Relaxed point defects in K2CuPO4 (C2/m)

Each is one defect in a periodic cell, named by the atoms that it adds and removes. Nearby atoms may have rearranged, and its site needn't be the most stable one. Unless it was free, the lattice is the bulk crystal's, which may come from another functional.

One interstitial O atom (Cu8K16O33P8, charge -2), loosely relaxed in r2SCAN:
65
Lattice="0.798 -7.9863 -7.289 -0.798 -7.9863 7.289 -7.9885 0 -7.4073" pbc="T T T"
K -4.913 -7.97 -12.243
Cu -7.472 -9.245 -11.012
Cu -7.558 -6.721 -10.925
O -6.228 -9.205 -9.668
O -4.169 -7.692 -9.683
O -6.487 -6.69 -9.443
P -5.551 -7.909 -9.081
O -5.474 -8.062 -7.584
K -7.962 -2.102 -7.463
K -3.466 -9.903 -7.358
K -3.519 -6.029 -7.351
O -5.437 -12.047 -7.254
O -5.643 -4.009 -7.306
K -7.929 -9.632 -7.163
O -1.066 -7.968 -7.162
P -5.722 -11.996 -5.763
P -5.848 -4.007 -5.79
P -1.261 -7.992 -5.654
O -7.209 -11.921 -5.453
O -7.697 -7.589 -5.511
O -7.328 -4.069 -5.44
O -2.726 -7.989 -5.273
O -4.995 -10.733 -5.178
O -5.059 -5.233 -5.207
O -5.261 -2.711 -5.171
O -5.127 -13.273 -5.069
O -0.579 -9.28 -5.068
O -0.566 -6.717 -5.047
K -5.259 -8.016 -4.926
K -1.042 -3.921 -4.821
Cu -8.228 -8.981 -3.984
Cu -7.718 -6.688 -3.976
Cu -3.834 -2.516 -3.94
Cu -3.914 -13.308 -3.674
Cu -3.921 -10.78 -3.709
Cu -3.996 -5.104 -3.726
K -6.923 -11.874 -2.64
K -6.809 -3.931 -2.565
K -2.563 -7.948 -2.458
O -2.681 -13.182 -2.294
O -7.272 -9.145 -2.319
O -2.816 -2.68 -2.348
O -2.868 -10.644 -2.233
O -2.946 -5.222 -2.227
O -5.166 -7.791 -2.053
O -7.382 -6.557 -2.144
O -0.717 -4.069 -2.07
O -0.638 -11.746 -1.885
P -6.645 -7.862 -1.675
P -2.187 -3.952 -1.692
P -2.125 -11.882 -1.609
K -4.624 -9.977 -0.249
O -6.851 -7.962 -0.166
O -2.372 -3.892 -0.177
O -2.441 -11.964 -0.124
K -0.01 -13.773 0.025
K -4.341 -6.082 0.024
K -0.155 -5.955 0.064
O -2.45 -8.207 0.176
P -2.715 -8.235 1.695
O -4.142 -8.76 1.999
O -2.635 -6.811 2.266
O -1.808 -9.301 2.38
K -1.856 -4.28 2.547
K -3.006 -7.94 4.752

One interstitial O atom (Cu8K16O33P8, charge -1, atomic moments summing to 1 μB), loosely relaxed in r2SCAN:
65
Lattice="0.798 -7.9863 -7.289 -0.798 -7.9863 7.289 -7.9885 0 -7.4073" pbc="T T T"
K -4.909 -7.979 -12.326
Cu -7.41 -9.213 -10.99
Cu -7.521 -6.685 -10.918
O -4.194 -7.603 -9.787
K -5.941 -11.779 -9.704
O -6.238 -9.136 -9.586
O -6.499 -6.623 -9.397
P -5.526 -7.824 -9.079
O -5.335 -7.965 -7.59
K -7.932 -13.791 -7.453
K -3.308 -6.128 -7.383
K -3.477 -9.942 -7.252
O -5.443 -12.036 -7.171
K -7.944 -9.71 -7.242
O -1.064 -7.984 -7.161
O -6.027 -3.957 -7.199
P -5.781 -11.994 -5.691
P -5.898 -4.096 -5.692
P -1.171 -8.014 -5.641
O -7.648 -7.547 -5.62
O -7.277 -11.914 -5.437
O -4.828 -5.195 -5.371
O -2.614 -8.045 -5.185
O -5.093 -10.721 -5.08
O -0.43 -9.293 -5.106
O -0.467 -6.726 -5.08
O -5.459 -2.753 -5.063
O -5.201 -13.271 -4.992
K -5.127 -8.033 -5
O -7.241 -4.517 -5.044
K -1.1 -3.922 -4.85
K -1.118 -12.244 -4.722
Cu -8.123 -8.564 -4.184
Cu -7.391 -6.364 -4.221
Cu -3.979 -2.54 -3.871
Cu -3.962 -5.127 -3.756
Cu -3.96 -10.79 -3.659
Cu -3.969 -13.328 -3.607
K -7.001 -11.82 -2.624
O -7.574 -8.994 -2.398
K -2.548 -7.974 -2.423
O -2.64 -13.194 -2.311
O -7.133 -6.462 -2.306
O -2.956 -2.692 -2.283
O -2.834 -10.658 -2.237
O -5.204 -8.104 -2.198
O -3.04 -5.238 -2.178
O -0.816 -4.038 -2.119
O -0.602 -11.761 -1.893
P -6.656 -7.867 -1.792
P -2.27 -3.958 -1.676
P -2.092 -11.894 -1.618
O -6.839 -7.905 -0.279
K -4.65 -10.085 -0.239
O -2.38 -3.921 -0.152
O -2.408 -11.97 -0.133
K -0.027 -2.061 -0.127
K -4.417 -6.131 0.036
K -0.257 -5.917 -0.037
O -2.443 -8.289 0.207
P -2.723 -8.293 1.718
O -4.114 -8.905 2.024
O -2.686 -6.861 2.266
O -1.742 -9.265 2.468
K -3.059 -7.992 4.762

One interstitial K atom (Cu8K17O32P8, charge +1), loosely relaxed in r2SCAN:
65
Lattice="0.798 -7.9863 -7.289 -0.798 -7.9863 7.289 -7.9885 0 -7.4073" pbc="T T T"
K -4.619 -8.005 -12.218
Cu -7.494 -9.247 -11.138
O -6.274 -9.185 -9.766
K -6.168 -4.089 -9.817
O -6.73 -6.668 -9.687
O -4.367 -7.559 -9.538
P -5.822 -7.806 -9.144
K -3.819 -9.612 -7.918
O -5.986 -7.893 -7.633
K -7.971 -14.074 -7.486
K -7.878 -10.013 -7.393
K -3.504 -6.006 -7.405
K -7.956 -5.909 -7.36
O -1.016 -8.155 -7.29
K -7.912 -2.221 -7.33
O -5.54 -4.016 -7.229
O -5.335 -11.63 -6.973
P -1.42 -8.133 -5.827
O -2.931 -8.261 -5.654
P -5.643 -4.036 -5.714
O -7.368 -12.236 -5.574
P -5.882 -11.95 -5.576
K -2.955 -10.912 -5.528
O -0.928 -6.799 -5.18
O -4.888 -5.309 -5.184
O -7.082 -4.059 -5.226
O -0.75 -9.355 -5.079
O -4.931 -2.754 -5.148
O -5.096 -13.198 -5.029
K -5.477 -7.972 -5.014
K -1.125 -4.064 -4.849
O -5.583 -10.734 -4.624
Cu -8.124 -6.91 -3.758
Cu 0.253 -6.745 -3.787
Cu -3.881 -2.798 -3.667
Cu -3.959 -13.157 -3.592
Cu -3.925 -5.303 -3.644
Cu -4.417 -10.557 -3.134
K -2.374 -8.011 -2.512
O -6.902 -6.844 -2.395
K -6.731 -4.014 -2.405
O -2.641 -13.235 -2.325
O -2.751 -10.691 -2.261
O -5.02 -8.542 -2.284
O -7.406 -9.347 -2.211
O -2.863 -2.782 -2.157
O -2.952 -5.332 -2.106
O -0.733 -4.112 -2.022
O -0.566 -11.901 -1.859
P -6.429 -8.213 -1.769
P -2.075 -11.947 -1.616
P -2.177 -4.071 -1.57
O -6.473 -8.084 -0.257
O -2.406 -12.02 -0.138
K -4.229 -9.948 0.049
O -2.308 -4.065 -0.048
O -1.891 -8.001 0.114
K -4.393 -6.135 0.05
P -2.102 -8.048 1.618
O -3.574 -7.969 1.988
O -1.486 -9.377 2.186
O -1.337 -6.84 2.276
K -1.496 -4.298 2.796
Cu -0.41 -9.376 3.665
K -3.206 -7.958 4.708

One interstitial K atom (Cu8K17O32P8, charge +2, atomic moments summing to 1 μB), loosely relaxed in r2SCAN:
65
Lattice="0.798 -7.9863 -7.289 -0.798 -7.9863 7.289 -7.9885 0 -7.4073" pbc="T T T"
K -4.617 -8.036 -12.254
Cu -7.474 -9.232 -11.14
O -6.21 -9.155 -9.812
K -6.233 -4.083 -9.779
O -6.717 -6.65 -9.713
O -4.332 -7.487 -9.581
P -5.782 -7.77 -9.182
K -3.816 -9.603 -7.933
O -5.937 -7.869 -7.672
K -7.969 -14.071 -7.497
K -7.874 -9.986 -7.397
K -3.491 -6.005 -7.368
K -7.952 -5.917 -7.367
O -1.014 -8.157 -7.276
K -7.94 -2.249 -7.32
O -5.553 -4.015 -7.229
O -5.35 -11.635 -6.927
P -1.415 -8.134 -5.814
P -5.645 -4.032 -5.713
O -2.924 -8.271 -5.635
O -7.396 -12.238 -5.54
P -5.914 -11.949 -5.541
K -2.96 -10.907 -5.52
O -0.928 -6.793 -5.175
O -4.888 -5.305 -5.186
O -7.079 -4.054 -5.211
O -0.744 -9.354 -5.06
K -5.466 -7.949 -5.064
O -4.931 -2.75 -5.15
O -5.134 -13.19 -4.96
K -1.167 -4.056 -4.854
O -5.614 -10.727 -4.589
Cu -8.073 -6.938 -3.776
Cu 0.266 -6.746 -3.803
Cu -3.888 -2.799 -3.669
Cu -3.95 -5.29 -3.634
Cu -4.031 -13.152 -3.519
Cu -4.469 -10.59 -3.093
K -2.375 -7.977 -2.498
O -6.777 -6.922 -2.481
O -5.014 -8.75 -2.371
K -6.719 -4.014 -2.399
O -2.653 -13.218 -2.34
O -2.771 -10.687 -2.297
O -7.443 -9.373 -2.194
O -2.869 -2.779 -2.162
O -3.004 -5.328 -2.083
O -0.765 -4.146 -2.032
O -0.579 -11.872 -1.884
P -6.39 -8.292 -1.814
P -2.08 -11.931 -1.628
P -2.204 -4.075 -1.566
O -6.356 -8.111 -0.314
O -2.413 -11.995 -0.155
O -2.32 -4.046 -0.044
K -4.194 -9.936 0.102
O -1.907 -7.986 0.128
K -4.399 -6.104 0.082
P -2.103 -8.028 1.634
O -3.569 -7.919 2.023
O -1.499 -9.369 2.19
O -1.311 -6.837 2.29
K -1.494 -4.305 2.772
Cu -0.432 -9.375 3.673
K -3.186 -7.975 4.727

O in place of one K atom (Cu8K15O33P8, charge -1, atomic moments summing to 1.8 μB), loosely relaxed in r2SCAN:
64
Lattice="0.798 -7.9863 -7.289 -0.798 -7.9863 7.289 -7.9885 0 -7.4073" pbc="T T T"
O -6.409 -7.997 -12.501
Cu -7.188 -9.306 -11.45
Cu -7.207 -6.738 -11.402
O -6.365 -9.283 -9.749
O -6.342 -6.712 -9.741
O -4.242 -8.017 -9.158
P -5.752 -8.007 -9.063
O -6.21 -8.007 -7.605
K -7.974 -10.105 -7.479
K -7.955 -5.883 -7.492
K -7.719 -14.14 -7.282
K -3.618 -9.979 -7.29
K -3.662 -5.999 -7.304
K -7.758 -1.839 -7.322
O -5.712 -11.912 -7.175
O -5.771 -4.034 -7.165
O -1.012 -7.973 -7.132
P -5.866 -11.984 -5.661
P -1.418 -7.984 -5.668
P -5.874 -3.934 -5.647
O -2.932 -7.978 -5.498
O -7.333 -12.105 -5.249
O -7.322 -3.726 -5.19
O -5.003 -2.745 -5.165
O -5.077 -13.216 -5.141
K -5.52 -7.981 -5.075
O -5.255 -10.676 -5.037
O -0.868 -9.279 -4.951
O -5.313 -5.267 -5.023
O -0.856 -6.708 -4.928
K -1.176 -12.013 -4.781
K -1.175 -3.978 -4.788
Cu -8.275 -9.246 -3.845
Cu -8.249 -6.731 -3.836
Cu -4.043 -13.262 -3.652
Cu -4.082 -10.714 -3.618
Cu -4.111 -5.249 -3.622
Cu -4.01 -2.698 -3.648
K -2.345 -7.987 -2.623
K -6.901 -11.959 -2.497
K -6.896 -4.025 -2.472
O -7.173 -9.27 -2.397
O -4.971 -8.022 -2.447
O -7.144 -6.718 -2.389
O -2.924 -13.275 -2.203
O -2.864 -10.72 -2.244
O -2.9 -5.265 -2.245
O -2.907 -2.71 -2.187
O -0.742 -3.99 -1.967
O -0.738 -12.039 -1.937
P -6.384 -8.005 -1.886
P -2.223 -12.005 -1.599
P -2.221 -3.999 -1.604
O -6.409 -8.006 -0.38
O -2.484 -11.97 -0.102
O -2.457 -4.038 -0.102
O -1.951 -7.976 0.031
K -4.376 -9.792 0.065
K -4.418 -6.162 0.074
P -2.081 -7.97 1.55
O -3.515 -7.944 2.018
O -1.367 -9.264 2.099
O -1.32 -6.702 2.094
K -3.3 -7.985 4.767

O in place of one K atom (Cu8K15O33P8, charge -3), loosely relaxed in r2SCAN:
64
Lattice="0.798 -7.9863 -7.289 -0.798 -7.9863 7.289 -7.9885 0 -7.4073" pbc="T T T"
K -4.624 -7.924 -12.222
K -1.954 -8.023 -9.723
O -6.696 -6.624 -9.621
O -6.666 -9.18 -9.507
O -4.513 -7.86 -9.449
P -5.962 -7.869 -9.002
O -6.079 -7.819 -7.485
K -3.837 -9.867 -7.37
K -7.971 -5.754 -7.371
K -3.59 -5.955 -7.278
O -5.675 -11.906 -7.245
O -5.539 -3.962 -7.25
O -1.814 -8.045 -7.038
P -5.822 -3.911 -5.757
P -5.831 -11.991 -5.731
P -1.699 -8.084 -5.531
O -7.303 -3.854 -5.437
O -7.274 -12.135 -5.308
O -5.01 -13.228 -5.213
O -5.208 -10.689 -5.106
O -0.698 -9.239 -5.149
O -5.177 -5.186 -5.098
O -5.127 -2.64 -5.142
O -1.076 -6.744 -5.017
K -1.144 -11.841 -4.879
O -3.059 -8.329 -4.887
K -5.81 -7.923 -4.786
Cu -3.991 -13.138 -3.707
Cu -4.057 -10.598 -3.657
Cu 0.162 -6.637 -3.665
Cu -4.044 -2.748 -3.676
Cu 0.341 -9.19 -3.644
Cu -4.058 -5.249 -3.622
Cu -8.422 -8.816 -3.385
K -7.071 -11.766 -2.624
K -6.967 -4.246 -2.603
O -6.79 -9.16 -2.36
O -6.093 -6.682 -2.387
K -2.366 -7.944 -2.338
O -2.952 -13.205 -2.217
O -2.879 -10.668 -2.237
O -2.838 -5.225 -2.23
O -2.99 -2.677 -2.2
O -0.729 -11.937 -2.144
P -2.176 -11.95 -1.681
O -0.789 -3.836 -1.714
P -6.095 -7.992 -1.574
P -2.291 -3.921 -1.551
O -4.635 -8.407 -1.396
O -2.271 -11.989 -0.166
O -6.738 -7.802 -0.186
K -0.043 -1.574 -0.221
O -2.699 -3.933 -0.081
K -4.342 -6.059 -0.025
K -0.163 -13.908 0.145
O -1.839 -7.918 0.136
K -0.086 -10.164 0.203
K -3.985 -10.089 0.361
P -2.055 -7.823 1.646
O -3.539 -7.895 2.025
O -1.476 -6.428 2.087
O -1.275 -8.996 2.299
Cu -1.157 -6.568 3.929
O -1.138 -7.481 5.46

O in place of one K atom (Cu8K15O33P8, charge -2, atomic moments summing to 1 μB), loosely relaxed in r2SCAN:
64
Lattice="0.798 -7.9863 -7.289 -0.798 -7.9863 7.289 -7.9885 0 -7.4073" pbc="T T T"
K -4.706 -7.934 -12.181
K -2.066 -8.029 -9.696
O -6.733 -6.652 -9.539
O -6.805 -9.21 -9.421
O -4.599 -7.979 -9.384
P -6.044 -7.924 -8.925
O -6.15 -7.865 -7.407
O -5.676 -11.858 -7.256
K -3.775 -9.879 -7.348
K -3.668 -6.009 -7.296
O -5.471 -3.929 -7.282
O -1.791 -7.968 -7.033
P -5.755 -3.884 -5.789
P -5.819 -11.962 -5.742
P -1.664 -8.02 -5.527
O -7.237 -3.812 -5.468
O -5.016 -13.226 -5.261
O -7.261 -12.084 -5.305
O -0.665 -9.184 -5.165
O -5.04 -2.626 -5.178
O -5.174 -10.681 -5.095
O -5.132 -5.171 -5.128
K -1.093 -11.774 -4.994
O -1.029 -6.69 -5.005
O -3.018 -8.271 -4.869
K -5.703 -7.911 -4.723
Cu -3.901 -10.606 -3.757
Cu -4.015 -13.161 -3.744
Cu -3.927 -5.225 -3.729
Cu -3.937 -2.736 -3.73
Cu 0.299 -9.173 -3.612
Cu 0.159 -6.617 -3.607
K -7.017 -11.805 -2.619
K -6.844 -4.085 -2.609
O -2.578 -10.715 -2.453
O -0.713 -12.399 -2.398
O -6.96 -9.159 -2.427
K -2.331 -7.942 -2.29
O -6.339 -6.666 -2.333
O -2.783 -5.243 -2.292
O -3.089 -13.201 -2.175
O -2.92 -2.687 -2.229
P -2.095 -12.049 -1.805
O -4.726 -8.443 -1.666
O -0.739 -3.869 -1.722
P -6.201 -8.024 -1.63
P -2.243 -3.949 -1.588
O -2.045 -11.92 -0.303
O -6.698 -7.954 -0.179
K -4.398 -6.073 -0.104
O -2.681 -3.986 -0.128
K -0.006 -1.72 -0.128
K -0.019 -5.77 0.122
K -0.079 -13.96 0.191
K -3.974 -10.04 0.218
O -1.918 -7.822 0.247
K -0.093 -10.075 0.349
P -2.154 -7.751 1.755
O -3.643 -7.838 2.093
O -1.556 -6.406 2.282
O -1.395 -8.95 2.407
Cu -0.586 -8.681 4.1
Cu -1.281 -6.331 4.218
O -1.202 -7.635 5.502

O in place of one Cu atom (Cu7K16O33P8, charge -1), loosely relaxed in r2SCAN:
64
Lattice="0.798 -7.9863 -7.289 -0.798 -7.9863 7.289 -7.9885 0 -7.4073" pbc="T T T"
K -4.911 -7.896 -12.085
O -6.626 -9.159 -9.555
O -4.283 -8.26 -9.349
O -6.208 -6.649 -9.292
P -5.737 -8.035 -8.892
K -7.813 -13.851 -7.455
O -5.872 -8.232 -7.37
K -3.689 -6.108 -7.418
K -7.899 -2.082 -7.432
O -5.543 -11.972 -7.252
K -3.615 -9.944 -7.336
O -1.351 -8.113 -7.346
O -5.566 -3.924 -7.25
P -1.443 -8.092 -5.838
P -5.809 -4.002 -5.751
P -5.784 -11.92 -5.749
O -0.645 -6.747 -5.462
O -7.264 -11.817 -5.425
O -7.288 -4.115 -5.415
O -2.858 -8.011 -5.303
O -0.671 -9.268 -5.21
O -5.054 -5.256 -5.176
O -5.185 -13.231 -5.115
O -5.027 -10.695 -5.131
O -5.22 -2.706 -5.079
K -1.08 -11.909 -4.775
K -5.458 -7.994 -4.827
K -1.022 -4.214 -4.708
O -0.094 -6.821 -4.039
Cu -8.368 -6.728 -3.763
Cu -4.034 -13.223 -3.691
Cu -3.944 -10.72 -3.657
Cu -3.989 -5.214 -3.69
Cu -4.062 -2.713 -3.658
Cu 0.339 -8.813 -3.645
K -6.979 -12.157 -2.654
K -6.941 -3.799 -2.62
K -2.354 -7.913 -2.513
O -7.177 -9.262 -2.394
O -7.136 -6.704 -2.405
O -2.86 -5.248 -2.25
O -2.924 -13.266 -2.242
O -2.813 -10.711 -2.221
O -2.92 -2.709 -2.23
O -0.718 -12.089 -1.952
O -5.014 -8.019 -2.039
O -0.735 -3.909 -1.917
P -6.507 -7.994 -1.752
P -2.198 -12.024 -1.606
P -2.22 -3.963 -1.605
O -6.799 -7.982 -0.257
O -2.445 -12.021 -0.106
O -2.485 -4.007 -0.106
K -0.07 -10.02 0.016
K -4.385 -9.923 -0.011
K -4.414 -6.059 -0.047
K -0.017 -5.964 -0.024
O -1.991 -7.975 0.152
P -2.279 -7.976 1.647
O -3.773 -7.953 1.939
O -1.644 -9.263 2.293
O -1.609 -6.706 2.289
Cu -0.407 -9.245 3.645
K -3.337 -8.001 4.689

O in place of one Cu atom (Cu7K16O33P8, charge -3), loosely relaxed in r2SCAN:
64
Lattice="0.798 -7.9863 -7.289 -0.798 -7.9863 7.289 -7.9885 0 -7.4073" pbc="T T T"
K -5.001 -7.914 -12.228
O -7.043 -6.178 -11.896
Cu -7.436 -7.358 -10.682
K -6.076 -4.473 -10.113
K -6.169 -11.417 -9.898
K -2.131 -8.023 -9.803
O -4.825 -8.927 -9.538
O -7.328 -8.515 -9.218
P -5.873 -8.202 -8.661
O -5.614 -6.696 -8.628
K -3.598 -10.177 -7.461
K -7.816 -2.076 -7.524
O -5.483 -12.045 -7.372
O -1.873 -8.128 -7.258
K -3.496 -5.912 -7.258
O -5.906 -8.753 -7.234
O -5.481 -3.851 -7.217
P -5.748 -11.927 -5.87
P -1.698 -8.243 -5.72
P -5.792 -3.997 -5.738
O -7.219 -11.717 -5.597
O -0.297 -8.802 -5.454
O -7.288 -4.089 -5.475
O -5.12 -13.228 -5.226
O -4.982 -10.739 -5.228
O -5.094 -5.278 -5.158
O -2.717 -9.255 -5.11
O -2.055 -6.875 -5.1
O -5.219 -2.737 -4.994
K -1.009 -11.467 -4.872
K -5.211 -8.071 -4.873
K -0.902 -4.478 -4.7
Cu -3.952 -13.17 -3.809
Cu -3.816 -10.679 -3.797
Cu -3.904 -5.299 -3.742
Cu -3.947 -2.803 -3.677
O -7.116 -9.226 -2.508
K -2.244 -8.03 -2.526
O -7.159 -6.674 -2.404
O -2.914 -13.287 -2.283
O -2.747 -5.299 -2.301
O -2.728 -2.761 -2.303
O -0.699 -12.081 -2.152
O -2.838 -10.739 -2.204
O -4.981 -7.937 -2.133
O -0.595 -4.014 -1.908
P -6.475 -7.961 -1.833
P -2.147 -12.049 -1.692
P -2.09 -4.035 -1.648
O -6.725 -8.038 -0.332
O -2.27 -12.076 -0.172
O -2.386 -4.065 -0.155
K -4.404 -6.053 -0.108
K -4.385 -9.877 -0.047
K -0.021 -6.038 -0.007
K -0.299 -10.066 0.098
O -2.149 -7.929 0.206
K -0.028 -14.124 0.259
P -2.375 -7.904 1.714
O -3.86 -7.877 2.044
O -1.74 -9.197 2.337
O -1.666 -6.639 2.309
Cu -0.431 -9.182 3.616
Cu -0.449 -6.638 3.688

O in place of one Cu atom (Cu7K16O33P8, charge -2, atomic moments summing to 0.9 μB), loosely relaxed in r2SCAN:
64
Lattice="0.798 -7.9863 -7.289 -0.798 -7.9863 7.289 -7.9885 0 -7.4073" pbc="T T T"
K -4.768 -7.874 -12.212
O -7.11 -6.3 -12.152
Cu -7.463 -7.623 -11.1
K -6.188 -11.366 -9.935
K -1.917 -8.043 -9.745
O -4.651 -8.898 -9.571
O -7.171 -8.623 -9.483
O -5.638 -6.629 -9.086
P -5.794 -8.13 -8.87
K -3.636 -10.172 -7.462
K -7.88 -13.931 -7.413
O -5.861 -8.441 -7.37
K -7.854 -5.996 -7.385
O -5.633 -11.995 -7.324
K -3.607 -6.007 -7.314
O -5.547 -3.905 -7.24
O -1.549 -8.226 -7.078
P -5.838 -11.891 -5.809
P -5.8 -3.955 -5.742
P -1.757 -8.262 -5.551
O -7.305 -11.706 -5.479
O -7.287 -3.949 -5.414
O -5.193 -13.183 -5.175
O -5.07 -10.687 -5.211
O -2.842 -9.283 -5.158
O -5.146 -5.259 -5.154
O -5.121 -2.708 -5.071
O -2.207 -6.891 -5.029
O -0.463 -8.823 -4.865
K -5.281 -8.042 -4.86
K -1.082 -11.668 -4.811
K -0.986 -4.471 -4.752
Cu -4.018 -13.162 -3.755
Cu -3.856 -10.674 -3.799
Cu -8.327 -6.685 -3.729
Cu -3.975 -5.279 -3.72
Cu -3.924 -2.784 -3.677
K -6.918 -12.248 -2.776
K -2.296 -8.042 -2.452
O -7.174 -9.304 -2.411
O -7.126 -6.746 -2.352
O -2.918 -13.302 -2.273
O -2.835 -5.315 -2.263
O -2.724 -2.777 -2.28
O -2.83 -10.753 -2.234
O -4.993 -8.067 -2.089
O -0.706 -12.099 -2.048
O -0.634 -4.118 -1.894
P -6.482 -8.051 -1.767
P -2.179 -12.054 -1.662
P -2.127 -4.072 -1.622
O -6.729 -8.084 -0.265
O -2.371 -12.065 -0.149
K -4.46 -6.04 -0.094
O -2.418 -4.065 -0.127
K -4.343 -9.923 -0.016
K -0.004 -1.994 0.019
K -0.192 -10.028 0.052
O -2.046 -7.9 0.178
P -2.261 -7.872 1.686
O -3.739 -7.8 2.04
O -1.652 -9.184 2.298
O -1.509 -6.624 2.27
Cu -0.403 -9.238 3.633

O in place of one P atom (Cu8K16O33P7, charge -1), loosely relaxed in r2SCAN:
64
Lattice="0.798 -7.9863 -7.289 -0.798 -7.9863 7.289 -7.9885 0 -7.4073" pbc="T T T"
K -4.803 -7.997 -11.913
O -6.54 -9.749 -9.882
O -6.506 -6.233 -9.855
O -4.212 -7.984 -9.168
O -5.572 -7.988 -8.874
K -7.891 -10.005 -7.61
K -7.882 -5.968 -7.594
O -5.773 -7.984 -7.472
K -3.67 -9.909 -7.354
K -3.685 -6.051 -7.359
K -7.965 -13.925 -7.321
O -5.518 -11.968 -7.273
O -5.509 -3.98 -7.271
K -7.989 -2.046 -7.33
O -1.228 -7.964 -7.211
P -5.792 -11.954 -5.778
P -5.794 -4.004 -5.778
P -1.487 -7.97 -5.712
O -7.277 -11.879 -5.472
O -7.282 -4.063 -5.484
O -2.968 -7.952 -5.37
O -5.166 -13.255 -5.162
O -5.084 -10.706 -5.124
O -0.84 -9.256 -5.097
O -0.798 -6.715 -5.079
O -5.106 -5.265 -5.125
O -5.154 -2.717 -5.149
K -5.522 -7.988 -4.852
K -1.071 -11.982 -4.81
K -1.066 -4 -4.805
Cu -4.087 -13.26 -3.689
Cu -3.917 -10.763 -3.716
Cu 0.353 -9.221 -3.682
Cu 0.393 -6.769 -3.661
Cu -3.923 -5.221 -3.728
Cu -4.069 -2.722 -3.68
K -6.839 -11.806 -2.617
K -6.839 -4.168 -2.624
K -2.477 -7.987 -2.542
O -2.766 -10.754 -2.29
O -7.315 -9.249 -2.272
O -7.293 -6.732 -2.271
O -2.788 -5.227 -2.292
O -3.006 -13.294 -2.225
O -2.974 -2.678 -2.225
O -5.12 -8.011 -2.065
O -0.736 -12.247 -1.996
O -0.732 -3.779 -1.979
P -6.591 -7.998 -1.667
P -2.201 -12.077 -1.641
P -2.203 -3.916 -1.636
O -6.773 -7.999 -0.158
O -2.435 -12.009 -0.139
O -2.452 -3.981 -0.138
K -4.36 -9.908 -0.024
K -4.38 -6.071 -0.03
O -2.025 -7.977 0.083
P -2.191 -7.983 1.596
O -3.658 -7.977 2.01
O -1.485 -9.264 2.176
O -1.474 -6.713 2.182
Cu -0.41 -9.239 3.656
Cu -0.408 -6.741 3.669
K -3.265 -7.978 4.786

O in place of one P atom (Cu8K16O33P7, charge -3), loosely relaxed in r2SCAN:
64
Lattice="0.798 -7.9863 -7.289 -0.798 -7.9863 7.289 -7.9885 0 -7.4073" pbc="T T T"
K -5.091 -7.857 -11.26
O -6.856 -6.138 -10.238
O -6.376 -9.743 -9.85
O -3.955 -7.711 -8.928
O -5.287 -7.273 -8.506
K -7.699 -6.094 -7.812
K -7.713 -9.88 -7.663
K -4.024 -9.947 -7.668
O -5.569 -12.145 -7.273
O -1.186 -8.246 -7.296
O -5.399 -4.064 -7.259
O -5.716 -7.916 -7.25
K -7.861 -2.025 -7.239
K -3.465 -6.03 -7.098
P -5.807 -12.016 -5.773
P -1.603 -8.244 -5.83
P -5.777 -4.066 -5.787
O -3.071 -8.516 -5.556
O -7.273 -4.186 -5.579
O -7.286 -11.872 -5.477
O -1.316 -6.801 -5.29
O -5.074 -10.755 -5.197
O -5.22 -2.736 -5.179
O -5.176 -13.284 -5.099
O -0.772 -9.322 -5.088
O -5.098 -5.277 -5.038
K -1.044 -11.98 -4.865
K -5.485 -8.027 -4.796
K -1.052 -3.942 -4.756
Cu -0.003 -6.629 -3.999
Cu -3.85 -10.743 -3.824
Cu -8.316 -9.237 -3.774
Cu -3.918 -5.183 -3.652
Cu -4.142 -2.689 -3.708
Cu -4.107 -13.238 -3.616
Cu 0.399 -9.382 -3.642
K -6.88 -4.179 -2.66
K -6.808 -11.889 -2.588
K -2.398 -7.982 -2.596
O -2.731 -10.716 -2.353
O -7.19 -9.26 -2.322
O -7.312 -6.745 -2.286
O -2.729 -5.194 -2.266
O -2.98 -2.662 -2.306
O -3.042 -13.227 -2.138
O -0.736 -12.28 -2.025
O -5.077 -7.906 -2.031
O -0.748 -3.658 -1.817
P -6.558 -7.975 -1.676
P -2.181 -12.016 -1.646
P -2.233 -3.849 -1.593
O -6.778 -8.002 -0.179
O -2.37 -11.86 -0.143
O -2.623 -3.907 -0.129
K -4.396 -9.883 -0.008
K -0.025 -13.977 0.14
O -1.985 -7.976 0.056
K -4.372 -6.094 0.053
P -2.141 -8.005 1.568
O -3.601 -8.077 1.986
O -1.37 -9.253 2.134
O -1.484 -6.71 2.167
Cu -0.404 -6.739 3.643
K -3.257 -7.961 4.765
